Relaxed structures from a DFT study of O2 adsorbed on bare GaAs(110)

They can include metastable forms and reference structures, such as a clean host or a free molecule. Learned potentials proposed many of the starting structures, and made any amorphous part.

A slab (As30Ga30O2), relaxed in r2SCAN+rVV10 with the first 24 atoms held:
62
Lattice="11.9803 0 0 0 11.2952 0 0 0 25" pbc="T T F"
As 1.997 1.584 5
As 5.99 1.583 5.001
As 9.984 1.584 5
As 1.997 7.231 5
As 5.99 7.231 5
As 9.984 7.231 5
Ga 0 0.397 5.671
Ga 3.993 0.396 5.671
Ga 7.987 0.396 5.671
Ga 0 6.044 5.671
Ga 3.993 6.044 5.671
Ga 7.987 6.044 5.671
Ga 1.996 2.787 7.159
Ga 5.99 2.787 7.159
Ga 9.984 2.787 7.159
As 0 4.211 7.239
As 3.993 4.21 7.239
As 7.987 4.21 7.239
Ga 1.997 8.434 7.158
Ga 5.99 8.434 7.159
Ga 9.984 8.434 7.158
As 0 9.858 7.238
As 3.994 9.858 7.238
As 7.987 9.858 7.238
Ga 4.019 0.031 9.211
As 1.988 1.411 9.218
As 9.972 1.425 9.235
As 6.008 1.452 9.238
Ga 4.016 5.634 9.24
Ga 7.978 5.637 9.244
Ga 11.955 5.645 9.246
As 2.002 7.048 9.179
As 5.99 7.084 9.236
As 9.973 7.078 9.236
Ga 11.964 11.28 9.244
Ga 7.984 11.269 9.254
Ga 2.051 8.608 11.047
As 3.954 4.224 11.226
As 11.974 4.205 11.222
As 4.058 9.925 11.218
Ga 1.985 2.776 11.267
Ga 5.966 2.815 11.313
Ga 9.968 2.791 11.297
As 7.971 4.227 11.253
Ga 5.983 8.392 11.34
Ga 9.988 8.364 11.345
As 7.995 9.821 11.257
As 11.962 9.845 11.261
O 2.253 7.234 12.364
Ga 0.009 0.412 12.804
Ga 3.995 0.442 12.81
Ga 7.984 0.39 12.793
Ga 7.918 6.057 12.852
Ga 3.792 5.881 13.015
Ga 11.952 5.706 13.138
As 1.991 1.619 13.459
As 6.003 1.605 13.472
As 9.981 1.587 13.458
As 5.861 7.21 13.489
As 9.998 7.182 13.507
O 1.974 7.724 13.756
As 1.909 6.092 14.67
